Relaxed point defects in SrIr2 (Fd-3m)

Each is one defect in a periodic cell, named by the atoms that it adds and removes. Nearby atoms may have rearranged, and its site needn't be the most stable one. Unless it was free, the lattice is the bulk crystal's, which may come from another functional.

One Ir vacancy (Ir31Sr16, net moment 4 μB), relaxed in r2SCAN:
47
Lattice="-7.7003 0 7.7003 0 -7.7003 7.7003 15.4006 15.4006 -15.4006" pbc="T T T"
Sr 12.532 12.532 -10.569
Ir 11.573 9.641 -9.621
Ir 9.641 11.573 -9.621
Ir 7.7 7.7 -7.7
Ir 9.633 9.633 -7.683
Sr 12.557 8.625 -6.776
Sr 8.625 12.557 -6.776
Ir 11.573 5.78 -5.759
Ir 9.633 7.718 -5.767
Ir 7.718 9.633 -5.767
Ir 5.78 11.573 -5.759
Sr 6.73 6.73 -4.838
Ir 7.7 3.85 -3.85
Ir 3.85 7.7 -3.85
Ir 9.641 5.78 -3.828
Ir 5.78 9.641 -3.828
Sr 4.761 4.761 -2.939
Sr 8.625 8.625 -2.843
Ir 7.589 5.717 -1.983
Ir 5.717 7.589 -1.983
Sr 6.73 2.862 -0.971
Sr 2.862 6.73 -0.971
Ir 5.717 5.717 -0.111
Ir 3.85 3.85 0
Ir 1.983 1.983 0.111
Sr 4.838 0.971 0.971
Sr 0.971 4.838 0.971
Ir 1.983 0.111 1.983
Ir 0.111 1.983 1.983
Sr -0.925 -0.925 2.843
Sr 2.939 2.939 2.939
Ir 1.921 -1.941 3.828
Ir -1.941 1.921 3.828
Ir 0 -3.85 3.85
Ir -3.85 0 3.85
Sr 0.971 0.971 4.838
Ir 1.921 -3.873 5.759
Ir -0.018 -1.933 5.767
Ir -1.933 -0.018 5.767
Ir -3.873 1.921 5.759
Sr -0.925 -4.857 6.776
Sr -4.857 -0.925 6.776
Ir -3.85 -3.85 7.7
Ir -1.933 -1.933 7.683
Ir -1.941 -3.873 9.621
Ir -3.873 -1.941 9.621
Sr -4.832 -4.832 10.569
